Relaxed structures: amorphous Al50Hf29Sc21 oxide

A learned potential made each cell by melting and quenching, and DFT then relaxed it at 0 K.

A cell of the glass, with its volume free (Al18Hf11O61Sc8), relaxed in r2SCAN+rVV10:
98
Lattice="10.3968 0 0 0 10.3968 0 0 0 10.3968" pbc="T T T"
O 9.892 9.577 0.098
Sc 8.643 5.546 0.293
Al 0.225 3.254 0.357
O 1.726 4.365 0.423
Sc 1.352 0.533 0.482
O 3.386 0.006 0.679
Hf 3.443 8.197 1.036
Al 6.567 9.032 1.133
O 4.753 3.676 1.333
Al 6.446 3.985 1.321
O 5.426 7.742 1.273
O 7.346 2.429 1.404
Sc 4.517 1.573 1.522
O 9.544 4.236 1.504
Al 3.098 4.266 1.633
Al 9.867 8.716 1.644
O 1.341 9.062 1.606
O 0.164 1.95 1.729
O 9.703 6.896 1.695
O 6.993 5.574 1.809
O 3.718 6.057 1.826
O 2.678 2.387 1.902
O 8.056 8.739 1.913
O 5.86 10.395 1.93
Al 5.523 6.38 2.459
Hf 8.917 2.318 2.93
Sc 0.176 5.401 2.933
O 2.067 4.518 3.12
O 3.42 8.231 3.16
O 9.945 9.053 3.423
Al 6.304 0.57 3.515
O 5.215 1.998 3.563
Hf 1.601 2.472 3.634
Hf 8.357 7.593 3.604
Hf 1.669 9.102 3.625
O 8.013 0.679 3.764
O 4.974 5.213 3.822
O 6.375 7.416 3.757
O 2.589 0.543 3.872
O 1.238 7.023 3.921
O 10.173 3.646 4.045
Sc 3.14 6.2 3.981
O 7.584 3.443 4.101
O 0.047 1.237 4.197
O 9.033 5.855 4.218
O 5.44 10.044 4.758
Hf 5.706 3.736 4.923
O 3.008 2.84 5.169
Al 8.69 4.391 5.206
Hf 3.984 1 5.286
Hf 9.465 10.345 5.338
O 8.391 8.473 5.444
Sc 5.725 8.225 5.469
O 1.013 9.162 5.546
O 2.285 5.468 5.767
O 4.069 7.283 5.901
Sc 1.026 7.036 5.993
O 5.525 2.036 6.061
O 7.052 4.862 6.073
O 8.272 1.077 6.493
Al 2.649 3.956 6.655
O 4.565 4.458 6.726
O 9.71 6.432 6.722
O 9.323 3.878 6.802
O 3.212 0.215 6.96
O 0.227 0.479 7.043
Al 8.42 7.596 7.124
Al 6.685 1.287 7.173
Al 3.86 6.114 7.226
O 6.69 7.903 7.196
Al 1.636 9.808 7.202
O 1.387 2.98 7.294
O 1.716 8.007 7.585
O 5.737 10.348 7.83
Hf 10.085 2.238 7.874
Hf 6.413 4.757 8.021
Al 9.566 5.19 8.036
O 6.726 2.765 8.125
O 2.663 5.207 8.195
O 9.267 8.724 8.168
O 7.999 6.001 8.526
O 5.161 6.35 8.494
Al 5.865 8.034 8.741
Hf 4.077 0.16 8.975
O 1.893 10.007 9.063
O 8.256 1.106 9.294
O 9.599 3.888 9.344
O 0.111 6.177 9.277
Sc 0.698 8.219 9.264
Al 8.531 9.793 9.354
O 4.4 8.684 9.469
Al 1.783 5.625 9.614
O 0.692 1.92 9.653
O 7.073 8.855 9.83
Al 6.99 2.244 9.856
O 5.28 1.528 9.993
O 6.934 4.171 10.036
O 2.206 7.187 10.277

A cell of the glass, with its volume free (Al20Hf11O64Sc8), relaxed in r2SCAN+rVV10:
103
Lattice="10.6599 0 0 0 10.6599 0 0 0 10.6599" pbc="T T T"
O 0.74 2.626 0.006
O 0.848 5.484 0.036
O 8.472 9.716 0.268
O 2.695 0.522 0.426
O 7.628 2.405 0.42
O 1.707 8.331 0.632
Al 0.046 4.085 0.725
O 7.314 5.268 0.73
O 0.319 10.641 0.777
Sc 7.14 0.482 0.864
Sc 4.287 10.055 0.892
O 4.25 4.009 1.147
Hf 7.016 7.269 1.44
O 5.316 1.015 1.524
Al 7.764 3.764 1.527
Hf 1.375 1.537 1.679
O 2.543 6.357 1.744
O 5.895 8.939 1.832
O 8.873 7.953 1.983
O 9.422 4.02 2.053
Hf 9.738 9.786 2.08
Al 3.893 5.404 2.175
O 1.13 3.605 2.284
O 5.275 6.514 2.358
Al 2.156 7.933 2.453
Sc 4.655 2.528 2.643
O 3.337 9.312 2.556
O 8.003 0.031 2.66
O 6.704 3.354 2.893
O 2.96 1.399 3.028
O 0.053 0.891 3.136
O 7.638 6.142 3.124
O 0.618 8.47 3.147
Al 10.582 4.206 3.439
Hf 5.061 8.306 3.716
O 4.085 4.652 3.757
Sc 6.167 5.245 3.945
Sc 8.994 7.283 3.876
Al 3.271 10.55 3.874
O 3.14 7.358 4.074
O 10.3 5.744 4.238
O 7.08 8.608 4.417
Al 7.857 10.299 4.434
O 9.513 9.509 4.463
O 5.268 2.137 4.645
Al 6.978 2.617 4.554
O 4.771 10.034 4.576
O 8.324 1.5 4.698
Al 10.103 1.452 4.694
Al 0.566 9.074 4.815
O 10.654 3.136 4.899
O 1.985 10.102 4.989
O 5.488 6.743 5.21
O 7.136 4.165 5.347
Hf 3.472 5.881 5.461
O 1.57 5.213 5.874
O 8.807 7.034 5.932
O 2.51 2.352 5.962
Al 10.471 6.171 6.011
O 0.733 7.775 6.072
O 10.656 0.617 6.186
Al 4.35 2.436 6.191
Al 1.239 3.519 6.168
O 7.385 10.382 6.209
O 4.33 4.248 6.376
Hf 7.154 8.027 6.485
Hf 2.06 0.46 6.83
O 4.053 0.744 6.909
Sc 6.183 4.499 7.062
O 5.974 2.309 7.247
O 3.447 6.963 7.22
Al 1.882 7.745 7.449
O 5.442 8.857 7.428
Hf 5.856 0.151 7.493
Sc 9.266 0.114 7.602
O 10.172 5.419 7.604
O 0.623 3.181 7.796
O 6.498 6.457 7.754
O 2.19 9.389 7.827
O 7.912 4.164 8.035
O 8.1 9.007 8.049
Al 9.597 3.631 8.228
O 8.901 1.907 8.321
O 1.626 0.949 8.709
Hf 4.796 7.539 8.852
O 1.268 7.143 8.965
O 10.384 9.685 8.951
Sc 7.043 2.484 9.108
Al 1.651 2.614 9.168
O 3.166 3.358 9.168
O 5.84 4.296 9.316
Al 10.547 6.009 9.268
O 6.384 0.551 9.375
Hf 7.588 5.653 9.452
Al 8.979 8.784 9.542
O 9.143 7.039 9.708
O 9.513 4.43 9.88
O 3.913 8.995 9.859
Hf 1.594 9.857 9.886
Al 4.219 4.361 10.046
O 3.714 6.103 9.961
O 6.416 7.313 10.13
Al 2.126 6.695 10.641

A cell of the glass, with its volume free (Al18Hf11O61Sc8), relaxed in r2SCAN+rVV10:
98
Lattice="10.3343 0 0 0 10.3343 0 0 0 10.3343" pbc="T T T"
Sc 8.339 7.953 0.018
O 6.312 8.368 0.289
Al 3.275 0.347 0.416
Al 0.676 2.082 0.467
O 7.881 6.065 0.679
Al 2.628 7.779 0.739
O 8.765 9.876 0.737
O 9.212 2.561 0.894
O 1.593 3.562 0.868
O 3.944 4.548 0.957
Sc 0.41 9.431 0.989
O 4.148 7.142 1.073
O 3.788 1.885 1.385
O 9.764 7.801 1.699
O 0.83 0.91 1.839
Hf 7.988 1.059 1.873
O 6.179 2.302 1.855
O 5.903 5.963 2.049
Al 3.016 3.409 2.078
O 3.909 9.811 2.088
O 1.855 8.161 2.3
Sc 5.73 8.238 2.335
O 6.416 10.162 2.332
Al 4.98 0.925 2.446
Al 7.69 5.81 2.48
Al 4.17 5.776 2.551
O 9.445 5.18 2.697
Sc 0.64 6.404 2.742
O 2.373 5.42 2.938
O 7.539 7.541 3.073
Al 9.038 8.37 3.285
Al 3.037 8.987 3.438
O 8.984 10.1 3.426
O 2.088 2.771 3.476
O 4.341 4.15 3.5
Al 1.138 1.296 3.566
O 8.059 2.199 3.574
O 4.166 7.368 3.618
Sc 6.093 3.036 3.911
O 7.366 4.769 3.954
O 4.855 1.436 4.1
Sc 9.425 3.716 4.122
O 1.899 10.218 4.224
O 10.24 7.519 4.295
O 10.256 1.832 4.691
Hf 2.624 4.289 4.852
O 4.097 9.395 4.918
Hf 8.449 0.856 5.139
O 0.678 4.686 5.289
O 6.732 1.924 5.623
Al 7.299 5.424 5.589
O 6.246 6.862 5.572
O 7.139 9.653 5.605
Hf 4.331 7.517 5.796
Sc 5.318 0.406 5.868
Al 2.429 9.995 5.944
O 8.68 3.733 6.003
O 3.668 5.618 5.989
Al 0.443 7.714 5.96
O 2.16 8.239 5.97
O 3.134 3.109 6.374
O 6.301 4.322 6.484
O 8.585 6.283 6.464
O 9.489 8.84 6.529
Hf 7.301 8.042 6.926
O 1.089 0.384 7.046
O 3.562 0.61 6.957
Al 7.323 2.872 7.059
O 8.566 1.299 7.214
Hf 10.011 4.788 7.167
O 5.318 8.577 7.214
O 0.789 6.577 7.284
Sc 4.581 4.212 7.401
Hf 2.282 1.902 7.883
Hf 9.688 10.177 8.033
O 5.928 2.442 8.123
O 1.228 3.803 8.257
O 8.438 3.651 8.498
O 7.698 9.332 8.594
O 7.064 6.621 8.716
O 4.145 5.694 8.87
O 3.7 3.118 8.993
Al 0.51 6.98 8.956
O 9.63 5.749 9.098
O 10.123 1.357 9.328
O 10.192 8.547 9.348
Al 7.981 5.175 9.439
Al 8.624 2.25 9.574
Hf 2.534 4.643 9.743
Al 6.422 9.963 9.706
O 2.116 1.352 9.814
O 4.863 0.412 9.92
O 6.411 4.322 9.971
O 7.208 1.288 10.071
Hf 5.394 2.553 10.126
O 1.706 6.537 10.182
Hf 5.609 6.209 10.254
O 2.283 9.265 10.312

A cell of the glass, with its volume free (Al20Hf11O64Sc8), relaxed in r2SCAN+rVV10:
103
Lattice="10.5688 0 0 0 10.5688 0 0 0 10.5688" pbc="T T T"
O 7.45 2.615 0.036
Hf 1.481 10.167 0.448
O 5.158 1.301 0.549
O 2.561 2.188 0.486
O 1.086 4.878 0.667
Al 3.766 7.347 0.908
O 9.06 7.335 0.851
Sc 8.896 9.508 0.936
Hf 5.794 5.155 0.987
Hf 0.63 6.756 0.964
O 10.489 2.578 1.111
Al 4.172 2.7 1.2
O 6.868 9.628 1.293
Al 1.549 3.317 1.523
O 8.675 0.945 1.56
Hf 6.669 1.166 1.893
O 5.24 7.002 1.905
O 2.45 6.907 2.045
O 2.604 10.381 1.959
O 0.064 9.452 2.063
O 5.801 3.281 2.157
O 3.238 3.976 2.205
O 7.372 5.39 2.384
Al 8.532 6.679 2.427
Al 9.892 2.028 2.757
O 10.251 6.399 2.829
O 5.395 0.006 2.981
O 1.16 2.207 3.044
Hf 5.838 8.669 3.04
Al 2.324 0.895 3.259
O 3.773 1.821 3.429
O 8.941 3.354 3.45
O 7.743 7.967 3.357
Hf 7.096 3.84 3.693
Al 0.03 9.894 3.818
O 6.97 1.784 3.918
Hf 3.134 6.29 3.866
O 9.6 0.747 4.019
Al 3.734 3.506 4.007
O 4.112 8.082 4.009
O 4.851 5.068 4.103
Al 10.438 6.857 4.513
O 1.63 10.384 4.509
O 2.3 4.306 4.688
O 9.978 8.544 4.716
Sc 5.182 0.981 4.757
O 1.514 6.815 4.99
O 6.2 9.238 5.057
O 8.961 6.227 5.187
O 4.68 2.923 5.431
Hf 8.036 8.347 5.516
Sc 8.45 1.485 5.623
O 6.897 4.244 5.717
Al 5.23 5.421 5.885
O 3.788 6.474 5.923
Al 1.255 3.681 5.992
Sc 4.578 8.413 6.017
O 10.206 2.793 6.068
O 6.478 6.776 6.068
Al 2.075 10.183 6.232
O 8.419 10.169 6.207
O 3.915 10.554 6.172
Al 7.854 5.6 6.338
O 6.343 1.31 6.435
Al 2.168 6.625 6.744
O 2.438 8.526 6.822
O 1.961 2.253 6.911
Al 5.576 2.996 6.984
O 1.09 5.149 7.028
O 0.567 10.539 7.119
Al 0.206 1.714 7.388
O 8.82 7.915 7.404
O 4.879 4.683 7.475
Al 5.323 0.328 7.565
O 9.088 1.353 8.042
O 8.229 5.412 7.972
O 5.052 9.125 7.992
Sc 9.296 9.915 8.024
O 4.554 1.888 8.199
O 6.745 3.135 8.3
O 2.94 6.618 8.38
Hf 2.652 2.066 8.938
Al 3.905 5.177 8.92
Sc 3.125 8.596 8.871
O 6.431 0.498 9.013
O 0.627 2.312 9.044
O 2.603 4.046 9.047
Sc 0.665 4.641 9.078
Al 7.741 4.186 9.217
Hf 8.644 6.953 9.253
O 2.5 10.558 9.265
O 10.557 6.558 9.507
Al 5.945 2.163 9.633
O 9.412 3.923 9.589
O 8.039 8.875 9.602
Sc 6.07 9.424 9.953
O 10.13 10.459 10.12
Hf 9.373 1.952 10.167
O 7.162 5.626 10.185
O 4.948 3.655 10.321
O 4.26 6.003 10.455
O 1.752 8.242 10.543
O 4.305 8.722 10.562

A cell of the glass, with its volume free (Al18Hf11O61Sc8), relaxed in r2SCAN+rVV10:
98
Lattice="10.5006 0 0 0 10.5006 0 0 0 10.5006" pbc="T T T"
O 9.279 6.14 0.097
Sc 1.631 3.023 0.273
Hf 4.249 5.501 0.34
O 7.078 3.179 0.482
O 6.188 6.018 0.495
O 1.994 9.076 0.587
O 7.979 8.508 0.668
Hf 3.384 0.235 0.784
O 5.442 0.755 0.926
Al 6.8 1.729 1.432
O 8.175 0.667 1.499
O 1.307 4.753 1.499
O 2.746 2.091 1.672
O 4.775 4.026 1.674
O 0.022 10.302 1.654
Sc 9.868 5.715 1.907
O 3.711 6.728 1.942
Hf 6.872 4.772 2.001
O 5.772 8.616 2.027
O 0.577 7.251 2.301
O 8.845 4.097 2.373
Al 7.436 8.136 2.352
O 7.952 6.483 2.58
Hf 1.332 9.059 2.585
O 3.234 9.774 2.619
Al 3.717 3.065 2.759
Al 9.297 0.132 2.852
O 7.038 2.427 3.031
Hf 2.141 5.941 2.951
Al 4.344 8.266 3.171
O 8.181 9.316 3.486
Al 8.696 2.902 3.586
O 9.779 1.603 3.744
O 3.072 4.357 3.788
O 4.521 1.997 3.91
O 6.188 4.713 3.881
O 2.469 7.741 4.039
O 0.053 9.768 4.18
O 0.603 5.258 4.307
O 5.14 7.082 4.476
O 4.618 9.41 4.651
O 2.131 1.871 4.795
Hf 6.109 2.778 4.864
Al 8.914 9.27 5.137
O 8.092 3.327 5.197
Sc 1.85 3.751 5.329
Al 5.625 5.594 5.279
Hf 3.861 0.652 5.423
Hf 0.453 0.918 5.538
O 9.527 7.63 5.503
Al 0.049 6.236 5.62
O 6.024 1.087 5.88
O 2.089 10.133 5.908
O 9.061 0.27 6.099
O 5.227 4.073 6.144
Sc 2.519 8.186 6.061
Hf 5.565 8.376 6.107
O 0.115 3.014 6.171
O 7.524 8.79 6.279
Al 9.033 3.697 6.589
O 6.645 6.387 6.557
O 1.428 6.596 6.595
O 9.344 5.46 6.703
Al 8.267 7.136 6.69
O 2.755 4.258 7.01
O 4.038 7.247 7.033
O 3.491 1.547 7.215
O 4.534 9.685 7.193
Sc 7.424 0.83 7.436
O 0.777 1.055 7.65
O 8.75 2.446 7.844
Sc 4.352 3.238 7.881
Al 2.384 0.445 8.101
O 6.137 2.235 8.3
Al 10.475 2.474 8.345
O 2.305 9.092 8.312
Hf 2.14 5.604 8.352
O 8.532 7.17 8.445
Al 4.099 8.412 8.583
O 0.392 4.257 8.671
O 8.014 4.704 8.759
Al 9.621 5.558 8.898
Sc 6.581 6.218 8.864
O 5.937 8.104 8.919
O 5.405 4.601 9.089
O 0.668 6.794 9.129
O 7.616 0.036 9.33
Al 6.902 3.452 9.267
O 3.399 6.851 9.477
Al 1.299 8.42 9.616
O 2.526 1.206 9.729
O 2.954 4.214 9.732
O 10.18 9.124 9.655
Al 9.082 7.821 10.004
O 4.325 9.552 9.967
O 10.432 2.068 10.089
Sc 9.473 0.345 10.456
Hf 6.273 9.522 10.484

A cell of the glass, with its volume free (Al20Hf11O64Sc8), relaxed in r2SCAN+rVV10:
103
Lattice="10.6055 0 0 0 10.6055 0 0 0 10.6055" pbc="T T T"
Al 7.54 1.955 0
O 2.655 7.979 0.001
Al 6.101 8.745 0.073
O 1.271 3.47 0.191
O 2.543 5.41 0.537
O 7.773 8.816 0.514
Sc 10.186 2.385 0.583
O 8.037 5.846 0.597
O 4.996 5.264 0.783
O 1.071 0.979 1.16
O 6.477 1.077 1.204
O 3.577 2.096 1.39
Sc 1.087 8.1 1.384
O 7.765 3.144 1.492
Sc 4.593 0.378 1.631
O 9.606 7.674 1.63
O 5.309 9.061 1.572
Hf 9.217 9.957 1.576
Al 1.304 4.827 1.727
O 10.273 4.126 1.786
Al 8.631 4.651 1.787
Sc 4.103 3.913 1.924
O 1.182 6.483 2.5
O 0.364 9.575 2.622
Al 1.471 0.333 2.713
O 9.097 1.106 2.67
O 2.971 9.987 2.8
O 2.394 4.085 2.921
Al 8.606 7.237 3.045
Hf 7.072 1.945 3.068
O 5.606 3.366 3.124
Al 6.22 8.994 3.095
O 6.77 7.252 3.244
O 8.083 9.242 3.234
O 8.684 5.475 3.355
O 5.813 0.218 3.469
O 0.992 1.576 3.816
Al 0.843 6.776 4.21
Al 9.906 1.653 4.35
O 8.546 2.901 4.339
O 9.896 7.699 4.349
Al 3.214 8.978 4.271
O 5.002 8.724 4.489
Sc 1.757 3.299 4.627
O 0.663 5.146 4.83
O 2.257 7.644 4.828
Al 8.608 4.6 4.938
Al 8.924 9.106 4.857
O 3.643 2.438 5.121
Sc 5.297 3.804 5.095
Hf 6.066 6.824 5.144
O 9.225 0.187 5.189
O 6.337 1.904 5.23
O 4.385 5.721 5.171
O 6.927 5.041 5.283
Hf 5.133 0.289 5.486
O 3.103 10.238 5.479
O 7.75 8.13 5.791
O 10.524 2.613 5.875
Sc 8.018 1.323 6.46
O 9.303 5.167 6.485
O 2.156 4.156 6.647
Al 0.483 4.958 6.596
O 6.673 10.319 6.646
Sc 3.401 6.677 6.775
O 5.501 7.351 7.019
Hf 3.3 2.6 7.136
O 5.023 3.61 7.128
Al 2.327 10.169 7.088
O 1.769 1.274 7.163
O 7.73 3.186 7.317
O 1.24 6.405 7.43
O 4.309 0.732 7.456
Al 0.177 2.045 7.616
O 3.016 8.551 7.572
Hf 7.132 8.426 7.701
O 9.371 0.959 7.81
O 0.85 9.642 8.043
Al 6.238 3.243 8.244
O 0.131 3.923 8.188
Hf 8.657 4.607 8.397
O 8.041 6.639 8.639
O 8.86 9.015 8.645
O 3.284 6.11 8.83
Hf 1.55 7.934 8.854
Al 5.157 0.422 8.967
O 3.073 3.146 9.091
O 6.055 9.565 9.125
Al 10.018 10.434 9.073
O 6.273 1.794 9.241
O 6.652 4.573 9.21
Hf 1.763 4.786 9.279
O 0.562 1.39 9.376
O 8.798 3.15 9.849
O 0.28 6.446 9.847
O 5.545 7.205 10.108
O 3.886 0.319 10.177
Hf 9.115 7.528 10.171
Hf 2.356 1.696 10.378
O 10.595 9.126 10.441
Al 6.422 5.702 10.484
Al 3.845 6.527 10.517
O 8.921 0.676 10.602
